Relaxed structures from a DFT study of these cases:
- C in place of one Ru atom in the top plane of the Al/Ru-terminated RuAl(110) surface
- C in place of one Ru atom 2.1 Å below the Al/Ru-terminated RuAl(110) surface
- C in place of one Ru atom 4.2 Å below the Al/Ru-terminated RuAl(110) surface

They can include metastable forms, forms that only their symmetry keeps from distorting, and reference structures, such as a clean host or a free molecule. Many lattices were held, and may come from another functional. Learned potentials proposed many of the starting structures, and made any amorphous part.

A slab (36 Al, 1 C and 35 Ru atoms), relaxed in rev-vdW-DF2 with the first 24 atoms held:
72
Lattice="8.9748 0 0 -2.9916 8.4615 0 0 0 24.1" pbc="T T F"
Ru 4.487 0 5.5
Al 1.994 0.705 5.5
Ru -0.499 1.41 5.5
Al 5.983 2.115 5.5
Ru 3.49 2.821 5.5
Al 0.997 3.526 5.5
Ru -1.496 4.231 5.5
Al 4.986 4.936 5.5
Ru 2.493 5.641 5.5
Al 0 6.346 5.5
Ru -2.493 7.051 5.5
Al 3.989 7.756 5.5
Al 0 0 7.615
Ru 6.482 0.705 7.615
Al 3.989 1.41 7.615
Ru 1.496 2.115 7.615
Al -0.997 2.821 7.615
Ru 5.485 3.526 7.615
Al 2.992 4.231 7.615
Ru 0.499 4.936 7.615
Al -1.994 5.641 7.615
Ru 4.487 6.346 7.615
Al 1.994 7.051 7.615
Ru -0.499 7.756 7.615
Al 1.986 0.714 9.698
Ru 8.468 1.412 9.725
Al 5.978 2.119 9.716
Ru 3.491 2.82 9.72
Al 0.997 3.523 9.701
Ru 7.476 4.226 9.729
Al 4.985 4.936 9.713
Ru 2.492 5.639 9.718
Al -0.001 6.336 9.711
Ru 6.478 7.048 9.729
Al 3.987 7.749 9.721
Ru 1.491 8.46 9.718
Al 8.962 0.007 11.842
Ru 6.479 0.714 11.821
Al 3.989 1.421 11.829
Ru 1.48 2.121 11.825
Ru 5.499 3.54 11.849
Al 2.999 4.223 11.831
Ru 0.503 4.903 11.831
Al -1.979 5.636 11.849
Ru 4.516 6.333 11.849
Al 2.017 7.052 11.812
Ru -0.511 7.774 11.799
Al 7.967 2.821 11.861
Al 0.188 6.409 13.75
Ru 4.495 0.025 13.94
Al 1.979 0.701 13.898
Al 5.983 2.13 13.933
Ru 3.477 2.809 13.933
Al 1.021 3.535 13.949
Al 3.991 7.795 13.911
Ru -0.5 1.429 13.959
Al 5.001 4.886 14.002
Ru 2.553 5.633 13.955
Ru 6.462 7.014 13.991
Ru -1.432 4.356 14.15
C -1.137 5.997 15.185
Ru 6.374 0.671 16.036
Ru 1.438 2.037 16.006
Ru 4.226 6.368 16.037
Al 1.825 7.058 16.04
Ru -0.649 7.666 16
Al 3.893 1.372 16.071
Al 7.904 2.714 16.123
Ru 5.437 3.395 16.091
Al 2.973 4.139 16.064
Al 5.828 8.424 16.115
Al 6.475 5.573 16.601

A slab (36 Al, 1 C and 35 Ru atoms), relaxed in rev-vdW-DF2 with the first 24 atoms held:
72
Lattice="8.9748 0 0 -2.9916 8.4615 0 0 0 24.1" pbc="T T F"
Ru 4.487 0 5.5
Al 1.994 0.705 5.5
Ru -0.499 1.41 5.5
Al 5.983 2.115 5.5
Ru 3.49 2.821 5.5
Al 0.997 3.526 5.5
Ru -1.496 4.231 5.5
Al 4.986 4.936 5.5
Ru 2.493 5.641 5.5
Al 0 6.346 5.5
Ru -2.493 7.051 5.5
Al 3.989 7.756 5.5
Al 0 0 7.615
Ru 6.482 0.705 7.615
Al 3.989 1.41 7.615
Ru 1.496 2.115 7.615
Al -0.997 2.821 7.615
Ru 5.485 3.526 7.615
Al 2.992 4.231 7.615
Ru 0.499 4.936 7.615
Al -1.994 5.641 7.615
Ru 4.487 6.346 7.615
Al 1.994 7.051 7.615
Ru -0.499 7.756 7.615
Al 1.993 0.704 9.7
Ru -0.5 1.412 9.729
Al 5.983 2.112 9.716
Ru 3.494 2.819 9.728
Al 0.996 3.541 9.695
Ru 7.474 4.23 9.721
Al 4.983 4.938 9.716
Ru 2.495 5.651 9.724
Al 0 6.337 9.707
Ru 6.48 7.048 9.727
Al 3.991 7.756 9.713
Ru 1.494 8.457 9.726
Ru 6.481 0.693 11.832
Ru 1.483 2.145 11.787
Al 7.962 2.821 11.844
Ru 5.477 3.521 11.822
Al 2.995 4.244 11.838
Ru 0.497 4.93 11.838
Ru 4.495 6.354 11.832
Ru -0.495 7.749 11.802
Al 3.994 1.397 11.85
Al -1.996 5.644 11.854
Al 1.99 7.054 11.858
Al -2.989 8.454 11.853
Al 1.973 0.765 13.794
Ru -0.496 1.422 13.943
Al 5.965 2.083 13.927
Ru 3.478 2.826 13.926
Al 0.992 3.542 13.94
Al 4.989 4.941 13.92
Al 0.007 6.32 13.909
Al 4.01 7.76 13.948
Ru 7.477 4.224 13.975
Ru 2.494 5.642 13.973
Ru -2.429 7.053 14.001
Ru 1.451 8.419 14.012
Ru 6.456 0.686 16.048
Ru 1.502 2.038 15.988
Al 7.969 2.764 16.049
Ru 5.541 3.559 16.015
Al 3.018 4.171 16.03
Ru 4.456 6.291 16.038
Ru -0.529 7.88 16.018
Al 4.055 1.499 16.077
Al -1.961 5.622 16.099
Al 1.999 6.985 16.108
Al 5.878 8.425 16.079
C -0.029 6.417 16.852

A slab (36 Al, 1 C and 35 Ru atoms), relaxed in rev-vdW-DF2 with the first 24 atoms held:
72
Lattice="8.9748 0 0 -2.9916 8.4615 0 0 0 24.1" pbc="T T F"
Ru 4.487 0 5.5
Al 1.994 0.705 5.5
Ru -0.499 1.41 5.5
Al 5.983 2.115 5.5
Ru 3.49 2.821 5.5
Al 0.997 3.526 5.5
Ru -1.496 4.231 5.5
Al 4.986 4.936 5.5
Ru 2.493 5.641 5.5
Al 0 6.346 5.5
Ru -2.493 7.051 5.5
Al 3.989 7.756 5.5
Al 0 0 7.615
Ru 6.482 0.705 7.615
Al 3.989 1.41 7.615
Ru 1.496 2.115 7.615
Al -0.997 2.821 7.615
Ru 5.485 3.526 7.615
Al 2.992 4.231 7.615
Ru 0.499 4.936 7.615
Al -1.994 5.641 7.615
Ru 4.487 6.346 7.615
Al 1.994 7.051 7.615
Ru -0.499 7.756 7.615
Ru 4.466 0.03 9.69
Al 1.974 0.725 9.716
Ru 8.471 1.415 9.734
Al 5.988 2.131 9.728
Ru 3.481 2.819 9.73
Al 0.99 3.513 9.725
Al 4.999 4.911 9.699
Ru 2.501 5.595 9.708
Al 0.015 6.35 9.695
Ru -2.469 7.046 9.745
Al 4.012 7.769 9.681
Ru -1.477 4.245 9.751
Al 2.25 7.105 11.596
Al 3.973 1.412 11.828
Ru 4.565 6.322 11.809
Al 8.954 0.023 11.869
Ru 6.48 0.719 11.86
Ru 1.474 2.143 11.889
Al 7.954 2.817 11.868
Ru 5.453 3.522 11.867
Al 2.996 4.234 11.868
Al 6.976 5.596 11.899
Ru -0.526 7.743 11.853
Ru 0.525 5.045 11.968
C 0.841 6.732 12.884
Al 3.911 7.671 13.92
Ru 1.395 8.264 13.921
Al 1.894 0.653 14
Ru 8.403 1.378 13.984
Al 5.901 2.068 13.967
Ru 3.416 2.753 13.958
Al 0.92 3.53 14.025
Ru 7.385 4.149 14.013
Al 4.86 4.909 13.969
Ru 6.363 7.011 13.991
Al -0.271 6.163 14.384
Ru 6.301 0.545 15.992
Al 2.899 4.258 15.973
Al 3.903 1.432 16.145
Ru 1.406 2.121 16.058
Al 7.796 2.666 16.128
Ru 5.388 3.526 16.052
Ru 4.393 6.331 16.064
Al 1.853 6.869 16.116
Al 5.9 8.448 16.101
Al 6.858 5.632 16.22
Ru -0.562 7.794 16.167
Ru 0.357 4.738 16.273

A slab (36 Al, 1 C and 35 Ru atoms), relaxed in rev-vdW-DF2 with the first 24 atoms held:
72
Lattice="8.9748 0 0 -2.9916 8.4615 0 0 0 24.1" pbc="T T F"
Ru 4.487 0 5.5
Al 1.994 0.705 5.5
Ru -0.499 1.41 5.5
Al 5.983 2.115 5.5
Ru 3.49 2.821 5.5
Al 0.997 3.526 5.5
Ru -1.496 4.231 5.5
Al 4.986 4.936 5.5
Ru 2.493 5.641 5.5
Al 0 6.346 5.5
Ru -2.493 7.051 5.5
Al 3.989 7.756 5.5
Al 0 0 7.615
Ru 6.482 0.705 7.615
Al 3.989 1.41 7.615
Ru 1.496 2.115 7.615
Al -0.997 2.821 7.615
Ru 5.485 3.526 7.615
Al 2.992 4.231 7.615
Ru 0.499 4.936 7.615
Al -1.994 5.641 7.615
Ru 4.487 6.346 7.615
Al 1.994 7.051 7.615
Ru -0.499 7.756 7.615
Al 1.996 0.706 9.683
Ru -0.5 1.413 9.715
Al 5.983 2.12 9.725
Ru 3.489 2.825 9.72
Al 0.996 3.53 9.711
Ru -1.484 4.232 9.742
Al 4.983 4.928 9.698
Al -0.002 6.341 9.713
Ru -2.493 7.052 9.708
Al 3.98 7.758 9.69
Ru 1.498 8.456 9.721
Ru 2.472 5.634 9.774
Al 0.007 0.002 11.829
Ru 6.49 0.672 11.827
Al 4.015 1.423 11.804
Ru 1.512 2.101 11.791
Al 7.973 2.778 11.84
Ru 5.497 3.56 11.844
Al 6.965 5.681 11.832
Ru 4.48 6.354 11.804
Ru -0.494 7.784 11.791
Al 3.003 4.217 11.874
Al 1.982 7.058 11.879
Ru 0.494 4.93 12.008
Ru 4.539 0.079 13.947
Al 6.053 2.098 13.921
Ru 3.606 2.797 13.943
Al 4.876 5.001 13.928
Al 3.935 7.688 13.935
Al 1.994 0.703 13.974
Ru 8.46 1.354 13.957
Al 1.207 3.16 13.952
Ru 7.421 4.245 13.959
C 0.319 4.868 13.962
Al -0.097 6.75 13.954
Ru 6.401 7.055 13.96
Ru 0.526 4.928 15.84
Ru 6.505 0.658 16.025
Ru 5.53 3.586 15.973
Al 3.021 4.261 15.98
Al 2.02 7.02 15.982
Al 0.049 0.019 16.119
Al 4.05 1.451 16.142
Ru 1.545 2.118 16.124
Al 7.992 2.768 16.099
Al -1.965 5.714 16.116
Ru 4.524 6.37 16.071
Ru -0.445 7.807 16.119

A slab (36 Al, 1 C and 35 Ru atoms), relaxed in rev-vdW-DF2 with the first 24 atoms held:
72
Lattice="8.9748 0 0 -2.9916 8.4615 0 0 0 24.1" pbc="T T F"
Ru 4.487 0 5.5
Al 1.994 0.705 5.5
Ru -0.499 1.41 5.5
Al 5.983 2.115 5.5
Ru 3.49 2.821 5.5
Al 0.997 3.526 5.5
Ru -1.496 4.231 5.5
Al 4.986 4.936 5.5
Ru 2.493 5.641 5.5
Al 0 6.346 5.5
Ru -2.493 7.051 5.5
Al 3.989 7.756 5.5
Al 0 0 7.615
Ru 6.482 0.705 7.615
Al 3.989 1.41 7.615
Ru 1.496 2.115 7.615
Al -0.997 2.821 7.615
Ru 5.485 3.526 7.615
Al 2.992 4.231 7.615
Ru 0.499 4.936 7.615
Al -1.994 5.641 7.615
Ru 4.487 6.346 7.615
Al 1.994 7.051 7.615
Ru -0.499 7.756 7.615
Ru 4.472 0 9.726
Al 1.983 0.713 9.738
Ru -0.495 1.416 9.722
Al 5.984 2.106 9.71
Ru 3.486 2.814 9.731
Al 1.006 3.52 9.707
Ru -1.493 4.224 9.716
Al 4.987 4.914 9.691
Ru 2.494 5.641 9.748
Al 0.001 6.344 9.715
Ru -2.491 7.05 9.71
Al 3.972 7.783 9.675
Ru 4.496 6.387 11.743
Al 0.024 0.03 11.824
Ru 6.469 0.677 11.835
Al 3.974 1.405 11.847
Al 7.96 2.805 11.847
Ru 5.468 3.503 11.813
Ru 0.501 4.91 11.843
Al -1.971 5.63 11.823
Ru -0.493 7.744 11.837
Ru 1.508 2.171 11.889
Al 3.006 4.251 11.868
Al 1.974 7.038 11.862
Al 5.115 5.015 13.711
Ru 4.473 0.01 13.947
Al 1.984 0.703 13.932
Ru 8.467 1.386 13.926
Al 6.002 2.113 13.926
Al 0.031 6.325 13.929
Ru 6.476 7.062 13.934
Al 3.967 7.7 13.894
Al 0.998 3.553 14.042
Ru -1.464 4.22 13.971
Ru 3.482 2.934 14.083
C 4.012 4.406 15.262
Ru 6.404 0.596 15.976
Ru 4.316 6.179 15.951
Al 1.871 6.95 16.044
Ru -0.579 7.695 16.006
Ru 1.434 1.984 16.071
Al 7.962 2.698 16.085
Ru 5.46 3.398 16.091
Ru 0.244 4.946 16.113
Al 6.817 5.637 16.094
Al 5.888 8.394 16.052
Al 3.913 1.305 16.162
Al 2.52 4.14 16.593

A slab (36 Al, 1 C and 35 Ru atoms), relaxed in rev-vdW-DF2 with the first 24 atoms held:
72
Lattice="8.9748 0 0 -2.9916 8.4615 0 0 0 24.1" pbc="T T F"
Ru 4.487 0 5.5
Al 1.994 0.705 5.5
Ru -0.499 1.41 5.5
Al 5.983 2.115 5.5
Ru 3.49 2.821 5.5
Al 0.997 3.526 5.5
Ru -1.496 4.231 5.5
Al 4.986 4.936 5.5
Ru 2.493 5.641 5.5
Al 0 6.346 5.5
Ru -2.493 7.051 5.5
Al 3.989 7.756 5.5
Al 0 0 7.615
Ru 6.482 0.705 7.615
Al 3.989 1.41 7.615
Ru 1.496 2.115 7.615
Al -0.997 2.821 7.615
Ru 5.485 3.526 7.615
Al 2.992 4.231 7.615
Ru 0.499 4.936 7.615
Al -1.994 5.641 7.615
Ru 4.487 6.346 7.615
Al 1.994 7.051 7.615
Ru -0.499 7.756 7.615
Al 4.986 4.936 9.634
Al 1.994 0.705 9.723
Ru -0.501 1.416 9.732
Al 5.981 2.1 9.718
Ru 3.5 2.804 9.725
Al 1.013 3.534 9.717
Ru 7.479 4.204 9.729
Ru 2.492 5.668 9.728
Al -0.016 6.338 9.717
Ru 6.471 7.068 9.725
Al 3.99 7.771 9.718
Ru 1.497 8.455 9.732
Al 3.997 1.444 11.847
Ru 1.436 2.091 11.845
Ru 5.46 3.596 11.763
Al 2.94 4.199 11.827
Ru 0.498 4.936 11.83
Al -1.945 5.672 11.827
Ru 4.511 6.275 11.763
Ru -0.439 7.781 11.846
Al 5.975 8.427 11.847
Al 7.936 2.822 11.857
Al 2.035 7.05 11.857
Al 1.993 0.705 13.932
Al 5.841 2.498 13.91
Ru 3.431 2.819 13.939
Al 0.962 3.514 13.938
Ru -1.467 4.269 13.945
Ru 2.463 5.602 13.945
Al 0.033 6.358 13.938
Ru -2.436 7.052 13.939
Al 4.129 7.373 13.909
Ru 4.626 0.057 13.975
Ru 8.335 1.353 13.975
Al 4.985 4.936 13.969
C 6.481 0.705 14.146
Ru 1.437 2.09 16.005
Ru 0.498 4.935 16.048
Ru -0.442 7.782 16.006
Ru 6.481 0.705 16.051
Al 3.956 1.487 16.118
Al 7.95 2.873 16.121
Ru 5.469 3.6 16.119
Al 2.941 4.187 16.086
Al -1.946 5.685 16.086
Ru 4.502 6.272 16.119
Al 2.02 6.998 16.121
Al -2.961 8.385 16.119

A slab (36 Al, 1 C and 35 Ru atoms), relaxed in rev-vdW-DF2 with the first 24 atoms held:
72
Lattice="8.9748 0 0 -2.9916 8.4615 0 0 0 24.1" pbc="T T F"
Ru 4.487 0 5.5
Al 1.994 0.705 5.5
Ru -0.499 1.41 5.5
Al 5.983 2.115 5.5
Ru 3.49 2.821 5.5
Al 0.997 3.526 5.5
Ru -1.496 4.231 5.5
Al 4.986 4.936 5.5
Ru 2.493 5.641 5.5
Al 0 6.346 5.5
Ru -2.493 7.051 5.5
Al 3.989 7.756 5.5
Al 0 0 7.615
Ru 6.482 0.705 7.615
Al 3.989 1.41 7.615
Ru 1.496 2.115 7.615
Al -0.997 2.821 7.615
Ru 5.485 3.526 7.615
Al 2.992 4.231 7.615
Ru 0.499 4.936 7.615
Al -1.994 5.641 7.615
Ru 4.487 6.346 7.615
Al 1.994 7.051 7.615
Ru -0.499 7.756 7.615
Al 2.024 0.704 9.698
Ru -0.506 1.456 9.658
Al 5.957 2.107 9.732
Ru 3.494 2.81 9.741
Al 1.017 3.561 9.713
Ru 7.461 4.199 9.735
Al 4.971 4.922 9.711
Al -0.01 6.323 9.722
Ru 6.463 7.017 9.692
Al 3.998 7.777 9.71
Ru 1.501 8.447 9.743
Ru 2.512 5.681 9.77
Al 0.214 0.082 11.566
Ru 1.471 2.146 11.839
Al 7.937 2.795 11.839
Al 6.984 5.626 11.838
Al 3.981 1.399 11.865
Ru 5.444 3.534 11.862
Al 2.962 4.223 11.858
Ru 0.473 4.913 11.855
Ru 4.475 6.468 11.936
Al 1.977 7.051 11.909
Ru -0.463 7.73 11.852
C 4.969 8.026 12.972
Al 1.906 0.697 13.935
Ru 8.335 1.237 13.891
Ru 7.383 4.157 13.945
Al 5.882 2.036 13.955
Ru 3.427 2.782 13.964
Al 0.904 3.469 13.971
Al 4.894 4.896 14.011
Ru 2.388 5.567 13.986
Al -0.08 6.273 13.969
Ru 6.397 7.018 13.973
Ru 1.336 8.429 14.028
Al 3.645 7.628 14.34
Ru 1.33 2.024 16.039
Ru -0.672 7.702 16.049
Al 3.828 1.382 16.123
Al 7.879 2.811 16.102
Ru 5.382 3.468 16.058
Al 2.854 4.115 16.112
Ru 0.41 4.893 16.072
Al 6.894 5.562 16.11
Ru 6.346 0.748 16.157
Ru 4.381 6.196 16.195
Al 1.85 7.008 16.214
Al 5.813 8.369 16.187
